Relaxed surfaces of GeSr5Si6Cu12Se24 (C2)

Miller indices refer to the conventional cell with roughly a = 10.1 Å, b = 22.1 Å, c = 10.2 Å, beta = 101.3°. A slab's termination, or an adsorbate's site, needn't be the most stable one. Unless it was free, the lattice is the bulk crystal's, which may come from another functional.

A (010) slab (12 Cu, 1 Ge, 24 Se, 6 Si and 5 Sr atoms), relaxed in r2SCAN with the first 16 atoms held:
48
Lattice="10.0537 0 0 -1.926 9.9144 0 0 0 25.6774" pbc="T T F"
Se 6.964 4.262 11.535
Se 1.163 5.652 11.535
Se 7.178 0.526 11.684
Se 0.95 9.388 11.684
Cu 4.429 1.161 12.175
Cu 3.699 8.754 12.175
Cu -0.19 3.884 12.262
Cu 8.318 6.03 12.262
Sr 4.064 4.957 12.77
Si 7.131 2.461 12.933
Si 0.996 7.453 12.933
Ge 0 0 13.832
Se 9.043 2.671 14.149
Se -0.915 7.243 14.149
Se 5.214 2.21 14.176
Se 2.913 7.705 14.176
Se 1.8 4.358 7.77
Se 6.327 5.556 7.77
Se 2.224 0.555 7.856
Se 5.904 9.359 7.856
Si 1.97 2.467 9.018
Si 6.158 7.448 9.018
Sr 5.027 0 9.19
Sr -0.963 4.957 9.16
Cu 5.318 4.358 9.49
Cu 2.81 5.556 9.49
Cu 8.741 0.495 9.782
Cu -0.614 9.419 9.782
Se 0.148 2.229 10.419
Se 3.878 2.767 10.388
Se 4.25 7.148 10.388
Se 7.98 7.685 10.419
Se 1.988 4.332 15.361
Se 6.139 5.583 15.361
Se 1.993 0.556 15.533
Se 6.135 9.359 15.533
Cu 4.75 3.85 16.144
Cu 3.377 6.064 16.144
Sr -0.963 4.957 16.347
Sr 5.027 0 16.383
Cu 9.19 0.974 16.823
Si 2.001 2.548 16.827
Si 6.127 7.367 16.827
Cu -1.062 8.94 16.823
Se 3.957 2.507 17.942
Se 4.171 7.407 17.942
Se 0.129 2.577 18.13
Se 7.999 7.337 18.13
